Relaxed surfaces of Ni4Nb2O9 (Pbcn)

Miller indices refer to the conventional cell with roughly a = 8.7 Å, b = 5.0 Å, c = 14.3 Å. A slab's termination, or an adsorbate's site, needn't be the most stable one. Unless it was free, the lattice is the bulk crystal's, which may come from another functional.

A (100) slab (16 Nb, 32 Ni and 72 O atoms), relaxed in r2SCAN+rVV10+U:
120
Lattice="5.064 0 0 0 14.3034 0 0 0 30.7956" pbc="T T F"
O 1.525 5.993 7.326
O 3.539 13.145 7.326
O 1.338 1.405 7.541
O 3.726 8.556 7.541
O 3.236 3.597 7.555
Ni 5.046 7.099 7.601
O 1.828 10.748 7.555
Ni 0.018 14.25 7.601
Ni 4.904 2.683 7.669
Ni 0.16 9.835 7.669
Nb 2.479 5.065 8.553
Nb 2.585 12.216 8.553
O 4.076 1.182 8.79
O 0.988 8.333 8.79
O 0.977 3.613 8.896
O 4.172 5.936 8.911
O 4.087 10.765 8.896
O 0.892 13.088 8.911
Nb 2.384 2.063 9.07
Nb 2.68 9.215 9.07
O 3.202 3.546 10.143
O 1.862 10.697 10.143
Ni 4.993 4.5 10.318
O 1.656 5.787 10.306
Ni 0.061 7.111 10.336
Ni 0.071 11.652 10.318
O 3.408 12.938 10.306
Ni 5.003 14.263 10.336
O 1.599 1.064 10.384
O 3.465 8.215 10.384
O 4.166 1.053 11.742
O 0.898 8.205 11.742
Ni 2.512 4.483 11.778
O 4.199 5.787 11.782
Ni 2.577 7.131 11.786
Ni 2.552 11.635 11.778
O 0.865 12.939 11.782
Ni 2.487 14.282 11.786
O 0.731 3.576 11.919
O 4.333 10.728 11.919
Nb 0.003 2.08 12.956
Nb 5.061 9.232 12.956
O 3.595 3.589 13.218
O 1.676 5.94 13.178
O 1.469 10.741 13.218
O 3.388 13.092 13.178
O 1.683 1.235 13.265
O 3.381 8.387 13.265
Nb 0.003 5.087 13.495
Nb 5.061 12.238 13.495
O 0.753 3.602 14.525
O 4.311 10.754 14.525
Ni 2.535 2.68 14.643
Ni 2.529 9.832 14.643
Ni 2.579 0.04 14.653
O 4.213 1.39 14.664
O 4.171 6.118 14.711
Ni 2.485 7.192 14.653
O 0.851 8.541 14.664
O 0.893 13.27 14.711
Ni 0.047 0.04 16.143
O 1.681 1.39 16.131
O 1.639 6.118 16.084
Ni 5.017 7.192 16.143
O 3.383 8.541 16.131
O 3.425 13.27 16.084
Ni 0.003 2.68 16.153
Ni 5.061 9.832 16.153
O 3.285 3.602 16.27
O 1.779 10.754 16.27
Nb 2.535 5.087 17.301
Nb 2.529 12.238 17.301
O 4.215 1.235 17.531
O 0.849 8.387 17.531
O 1.063 3.589 17.578
O 4.208 5.94 17.617
O 4.001 10.741 17.578
O 0.856 13.092 17.617
Nb 2.535 2.08 17.84
Nb 2.529 9.232 17.84
O 3.263 3.576 18.877
O 1.801 10.728 18.877
Ni 5.044 4.483 19.018
O 1.667 5.787 19.014
Ni 0.045 7.131 19.009
Ni 0.02 11.635 19.018
O 3.397 12.939 19.014
Ni 5.019 14.282 19.009
O 1.634 1.053 19.053
O 3.43 8.205 19.053
O 4.131 1.064 20.412
O 0.933 8.215 20.412
Ni 2.461 4.5 20.478
O 4.188 5.787 20.49
Ni 2.593 7.111 20.46
Ni 2.603 11.652 20.478
O 0.876 12.938 20.49
Ni 2.471 14.263 20.46
O 0.67 3.546 20.653
O 4.394 10.697 20.653
Nb 4.916 2.063 21.725
Nb 0.148 9.215 21.725
O 3.509 3.613 21.9
O 1.64 5.936 21.885
O 1.555 10.765 21.9
O 3.424 13.088 21.885
O 1.544 1.182 22.006
O 3.52 8.333 22.006
Nb 5.011 5.065 22.243
Nb 0.053 12.216 22.243
Ni 2.372 2.683 23.126
Ni 2.692 9.835 23.126
O 0.704 3.597 23.24
Ni 2.514 7.099 23.195
O 4.36 10.748 23.24
Ni 2.55 14.25 23.195
O 3.87 1.405 23.255
O 1.194 8.556 23.255
O 4.057 5.993 23.47
O 1.007 13.145 23.47

A (110) slab (24 Nb, 48 Ni and 108 O atoms), relaxed in r2SCAN+rVV10+U:
180
Lattice="10.0656 0 0 0 14.3034 0 0 0 26.5476" pbc="T T F"
O 2.435 1.498 7.402
O 7.468 5.653 7.402
O 0.188 8.251 7.377
O 5.221 13.204 7.377
O 7.391 1.105 7.457
O 2.358 6.046 7.457
O 5.168 8.683 7.485
O 0.135 12.773 7.485
Ni 3.769 0.104 7.586
Ni 3.941 2.768 7.581
O 0.624 3.597 7.579
O 5.657 3.555 7.579
Ni 8.973 4.384 7.581
Ni 8.802 7.048 7.586
Ni 3.812 7.283 7.624
Ni 3.652 9.933 7.614
O 1.901 10.673 7.635
O 6.934 10.782 7.635
Ni 8.685 11.523 7.614
Ni 8.845 14.172 7.624
Nb 0.943 9.188 8.728
Nb 5.976 12.268 8.728
O 9.801 0.999 8.848
Nb 1.179 2.132 8.752
Nb 6.212 5.02 8.752
O 4.768 6.152 8.848
O 4.705 1.368 8.867
Nb 6.667 2.004 8.857
O 7.934 3.503 8.934
O 2.901 3.649 8.934
Nb 1.634 5.148 8.857
O 9.738 5.784 8.867
O 7.844 8.137 8.851
O 2.879 8.528 8.893
Nb 6.379 9.26 8.941
Nb 1.346 12.195 8.941
O 7.911 12.927 8.893
O 2.811 13.318 8.851
O 9.714 10.639 8.97
O 4.681 10.817 8.97
O 0.628 3.542 10.136
O 5.661 3.61 10.136
O 6.952 10.697 10.201
O 1.919 10.758 10.201
Ni 3.778 0.006 10.347
Ni 8.811 7.146 10.347
O 7.169 1.046 10.354
O 2.179 1.378 10.354
Ni 3.917 2.679 10.388
Ni 8.95 4.473 10.388
O 7.211 5.774 10.354
O 2.136 6.106 10.354
Ni 3.798 7.16 10.401
O 0.418 8.344 10.366
O 5.361 8.419 10.352
Ni 3.708 9.838 10.425
Ni 8.741 11.617 10.425
O 0.328 13.037 10.352
O 5.451 13.111 10.366
Ni 8.831 14.295 10.401
Ni 1.249 0.004 11.772
O 4.606 1.225 11.769
O 9.708 1.221 11.811
Ni 1.29 2.663 11.785
Ni 6.323 4.488 11.785
O 4.675 5.931 11.811
O 9.639 5.927 11.769
Ni 6.282 7.148 11.772
Ni 1.232 7.166 11.811
O 7.933 8.201 11.774
O 2.906 8.517 11.824
Ni 1.175 9.826 11.803
Ni 6.208 11.629 11.803
O 7.939 12.938 11.824
O 2.9 13.254 11.774
Ni 6.264 14.289 11.811
O 3.07 3.593 11.953
O 8.103 3.559 11.953
O 4.444 10.727 12.037
O 9.477 10.728 12.037
Nb 8.604 2.067 13.119
Nb 3.571 5.085 13.119
Nb 8.523 9.227 13.165
Nb 3.49 12.228 13.165
O 7.096 1.042 13.272
O 2.122 1.375 13.281
O 0.276 3.589 13.262
O 5.309 3.563 13.262
O 7.155 5.777 13.281
O 2.063 6.109 13.272
O 5.454 8.194 13.276
O 0.363 8.527 13.266
O 2.209 10.74 13.286
O 7.242 10.715 13.286
O 5.395 12.929 13.266
O 0.422 13.261 13.276
Nb 4.028 2.075 13.382
Nb 9.06 5.077 13.382
Nb 3.947 9.219 13.429
Nb 8.98 12.236 13.429
O 3.074 3.576 14.511
O 8.107 3.575 14.511
O 4.448 10.711 14.595
O 9.481 10.745 14.595
Ni 1.253 0.014 14.737
O 9.645 1.365 14.724
Ni 1.31 2.675 14.744
Ni 6.343 4.477 14.744
O 4.612 5.786 14.724
Ni 6.286 7.137 14.737
O 2.843 8.373 14.736
O 7.876 13.083 14.736
O 4.618 1.049 14.774
O 9.651 6.103 14.774
Ni 1.236 7.155 14.776
O 7.945 8.376 14.779
Ni 1.195 9.815 14.763
Ni 6.228 11.64 14.763
O 2.912 13.079 14.779
Ni 6.269 14.3 14.776
Ni 8.752 0.009 16.147
Ni 8.843 2.686 16.122
Ni 3.81 4.466 16.122
Ni 3.72 7.143 16.147
O 2.067 1.193 16.182
O 7.19 1.267 16.196
O 2.157 5.885 16.196
O 7.1 5.959 16.182
Ni 8.772 7.158 16.201
O 5.381 8.198 16.194
O 0.307 8.53 16.194
Ni 8.633 9.831 16.16
Ni 3.601 11.624 16.16
O 5.339 12.925 16.194
O 0.349 13.258 16.194
Ni 3.74 14.297 16.201
O 5.599 3.545 16.346
O 0.566 3.607 16.346
O 1.857 10.694 16.412
O 6.89 10.762 16.412
Nb 6.172 2.108 17.606
O 2.837 3.487 17.578
O 7.87 3.665 17.578
Nb 1.139 5.044 17.606
O 4.617 10.655 17.614
O 9.65 10.8 17.614
O 4.707 0.986 17.696
O 9.672 1.376 17.654
O 4.639 5.775 17.654
O 9.74 6.166 17.696
O 2.75 8.151 17.699
O 7.846 8.519 17.681
Nb 5.884 9.156 17.69
Nb 0.851 12.3 17.69
O 2.813 12.936 17.681
O 7.783 13.304 17.699
Nb 1.542 2.036 17.82
Nb 6.575 5.116 17.82
Nb 1.306 9.284 17.796
Nb 6.339 12.172 17.796
Ni 8.739 0.131 18.924
Ni 8.899 2.781 18.934
O 0.584 3.522 18.912
O 5.617 3.63 18.912
Ni 3.866 4.371 18.934
Ni 3.706 7.02 18.924
Ni 8.781 7.256 18.962
Ni 8.61 9.92 18.967
O 1.861 10.748 18.968
O 6.894 10.707 18.968
Ni 3.577 11.535 18.967
Ni 3.748 14.199 18.962
O 7.383 1.531 19.063
O 2.35 5.621 19.063
O 5.159 8.257 19.091
O 0.05 8.65 19.146
O 5.083 12.805 19.146
O 0.127 13.198 19.091
O 2.297 1.1 19.171
O 7.33 6.052 19.171

A (101) slab (16 Nb, 32 Ni and 72 O atoms), relaxed in r2SCAN+rVV10+U:
120
Lattice="5.064 0 0 0 16.741 0 0 0 31.0947" pbc="T T F"
O 1.962 4.492 7.314
O 0.862 12.568 7.73
Ni 2.491 11.799 8.383
O 3.33 13.616 8.67
O 3.422 2.367 8.925
Nb 2.65 4.214 8.854
O 4.125 10.805 8.881
O 4.285 5.168 8.951
Nb 4.981 12.877 9.25
Ni 0.055 1.606 9.372
Ni 2.438 15.233 9.377
Ni 0.09 6.736 9.537
O 1.59 0.338 9.856
O 1.148 3.072 9.949
O 0.83 8.489 9.857
O 0.786 14.428 9.874
O 1.43 11.396 9.963
O 1.734 5.741 10.083
Nb 4.986 10.072 10.419
Ni 0.016 4.522 10.745
Ni 2.488 7.61 10.652
Ni 0.096 15.98 10.771
Nb 2.584 1.924 10.912
O 4.261 0.976 11.129
O 4.283 12.081 11.055
O 3.372 15.126 11.086
O 3.349 9.369 11.173
O 3.338 3.653 11.255
O 4.183 6.51 11.327
Ni 2.497 11.376 11.636
Ni 2.55 5.335 11.997
O 0.807 10.273 12.315
O 1.66 7.318 12.426
O 1.683 1.621 12.503
O 0.766 4.636 12.596
O 1.765 13.024 12.556
O 0.842 15.681 12.589
Nb 2.551 14.803 12.705
Ni 5.04 12.155 12.889
Ni 2.464 9.152 13.018
Ni 5.06 0.72 13.095
Nb 5.056 6.756 13.17
O 3.357 11.052 13.588
O 3.616 5.331 13.693
O 4.149 8.258 13.663
O 3.986 13.677 13.678
O 4.213 2.367 13.755
O 3.389 16.311 13.785
Nb 0.025 3.889 14.246
Ni 2.502 1.492 14.313
Ni 5.017 9.922 14.282
Ni 5.059 15.182 14.447
Nb 2.506 12.509 14.704
O 0.773 6.024 14.799
O 1.647 8.984 14.822
O 1.782 14.335 14.815
O 1.705 3.327 14.942
O 0.83 11.649 14.878
O 0.849 0.334 15.041
Ni 2.546 5.282 15.38
Ni 2.518 15.979 15.715
O 4.215 4.187 16.054
O 3.359 1.194 16.153
O 4.234 9.612 16.217
O 3.282 6.927 16.28
O 3.417 12.277 16.273
O 4.291 15.237 16.296
Nb 2.558 8.752 16.391
Ni 0.005 6.079 16.648
Nb 5.039 0.631 16.849
Ni 2.562 3.028 16.781
Ni 0.047 11.34 16.813
O 0.851 2.153 17.34
O 1.675 4.95 17.309
O 1.078 7.585 17.417
O 0.915 13.003 17.431
O 1.448 15.93 17.402
O 1.707 10.209 17.507
Nb 0.008 14.505 17.925
Ni 0.004 3.8 18
Ni 2.6 12.109 18.077
Ni 0.024 9.106 18.205
Nb 2.513 6.458 18.39
O 4.222 5.581 18.505
O 3.299 8.237 18.538
O 4.298 16.625 18.499
O 3.381 2.9 18.591
O 3.404 13.943 18.669
O 4.257 10.988 18.78
Ni 2.514 15.926 19.098
Ni 2.567 9.885 19.459
O 1.726 0.867 19.839
O 0.881 14.752 19.768
O 1.715 11.892 19.922
O 0.803 3.544 19.966
O 1.692 6.135 20.009
O 0.781 9.18 20.039
Nb 2.48 2.596 20.183
Ni 4.968 5.282 20.323
Ni 5.048 -0.001 20.35
Ni 2.576 13.651 20.442
Nb 0.078 11.189 20.675
O 3.33 15.52 21.012
O 3.916 1.449 21.145
O 3.634 9.866 21.131
O 3.474 4.182 21.239
O 4.278 6.833 21.221
O 4.234 12.772 21.238
Ni 4.974 14.525 21.558
Ni 5.009 2.914 21.723
Ni 2.626 6.029 21.718
Nb 0.083 8.384 21.845
O 0.779 16.094 22.144
Nb 2.414 0.306 22.241
O 1.642 2.153 22.17
O 0.939 10.456 22.213
O 1.734 7.646 22.425
Ni 2.573 9.462 22.712
O 4.202 8.693 23.365
O 3.102 0.028 23.78

A (102) slab (16 Nb, 32 Ni and 72 O atoms), relaxed in r2SCAN+rVV10+U:
120
Lattice="5.064 0 0 0 22.5229 0 0 0 25.8289" pbc="T T F"
O 1.139 2.115 7.436
O 4.426 5.615 7.641
O 0.917 16.955 7.654
Ni 0.079 3.613 7.841
O 2.002 14.038 7.791
Ni 0.476 15.104 7.959
O 3.174 10.891 8.198
O 3.45 18.384 8.241
O 1.857 22.078 8.235
O 1.818 7.023 8.274
O 3.375 3.186 8.366
Ni 2.538 8.8 8.434
Ni 2.611 20.325 8.36
Ni 2.627 16.585 8.546
Nb 2.415 1.501 8.649
Ni 2.71 5.027 8.561
O 4.346 8.385 8.847
Nb 2.35 12.458 8.817
O 0.871 19.677 8.906
Nb 0.112 6.653 8.999
Nb 0.051 18.059 9.044
O 4.153 0.681 9.235
Ni 0.169 21.613 9.186
Ni 4.874 10.171 9.343
O 0.651 11.96 9.31
O 4.301 15.769 9.254
O 0.914 4.583 9.374
O 1.612 9.479 10.005
O 3.533 20.628 10.024
O 1.515 16.861 10.143
O 3.68 5.637 10.159
O 1.619 1.812 10.295
O 3.31 13.015 10.277
O 0.797 6.637 10.931
O 4.366 17.854 10.888
Ni 4.984 1.116 11.017
O 0.842 14.14 11.125
O 0.872 21.737 11.123
O 4.2 2.914 11.221
Nb 0.053 4.488 11.164
O 4.154 10.514 11.197
Ni 5.006 12.353 11.174
Nb 5.062 15.767 11.156
Nb 2.576 21.059 11.527
Nb 2.463 9.686 11.646
Ni 2.558 6.121 11.732
Ni 2.572 17.437 11.739
Ni 2.476 2.254 11.991
O 1.732 4.19 12.025
O 3.28 8.006 12.037
Ni 2.51 13.484 12.023
O 3.395 15.407 11.982
O 3.383 0.212 12.146
O 1.83 19.264 12.059
O 1.619 11.518 12.184
Ni 5.059 7.272 12.677
O 0.89 16.576 12.749
Ni 0.041 18.604 12.65
O 4.239 5.368 12.777
O 1.031 8.989 12.919
O 4.033 20.254 12.91
O 0.825 1.351 13.052
O 4.174 12.666 13.08
Ni 5.023 10.638 13.179
Ni 0.005 21.971 13.152
O 3.445 17.724 13.645
O 1.681 6.508 13.683
O 3.332 2.53 13.804
Ni 2.588 4.466 13.838
O 3.234 9.978 13.77
O 1.669 13.836 13.847
Ni 2.554 15.758 13.806
O 1.784 21.237 13.792
Ni 2.506 0.599 14.097
Ni 2.492 11.805 14.09
Nb 2.601 19.557 14.183
Nb 2.488 8.184 14.302
O 0.864 3.806 14.608
O 0.91 18.728 14.632
Nb 5.011 2.232 14.665
O 4.192 7.505 14.706
Nb 0.002 13.475 14.673
O 4.222 15.102 14.704
Ni 0.058 16.89 14.655
Ni 0.08 5.604 14.812
O 4.267 0.083 14.898
O 0.698 11.388 14.941
O 3.445 4.907 15.534
O 1.754 16.228 15.552
O 1.384 1.083 15.669
O 3.549 12.382 15.686
O 1.531 8.615 15.805
O 3.452 19.763 15.824
O 4.15 2.137 16.454
O 4.413 17.283 16.519
Ni 0.19 19.072 16.486
O 0.911 6.038 16.594
Ni 4.895 7.63 16.643
O 0.763 13.474 16.575
Nb 4.952 0.066 16.83
Nb 5.013 11.184 16.785
O 4.193 9.565 16.923
Nb 2.714 16.785 17.012
O 0.718 20.857 16.982
Nb 2.649 5.218 17.18
Ni 2.354 1.692 17.268
Ni 2.437 12.658 17.283
Ni 2.526 20.443 17.395
O 1.689 3.534 17.463
Ni 2.453 8.917 17.469
O 3.207 7.165 17.594
O 1.614 10.858 17.588
O 1.89 18.352 17.631
O 3.246 22.219 17.555
Ni 4.588 14.138 17.869
Ni 4.985 3.107 17.988
O 3.062 15.205 18.038
O 0.638 1.105 18.188
O 4.147 12.287 18.175
O 3.925 4.605 18.392
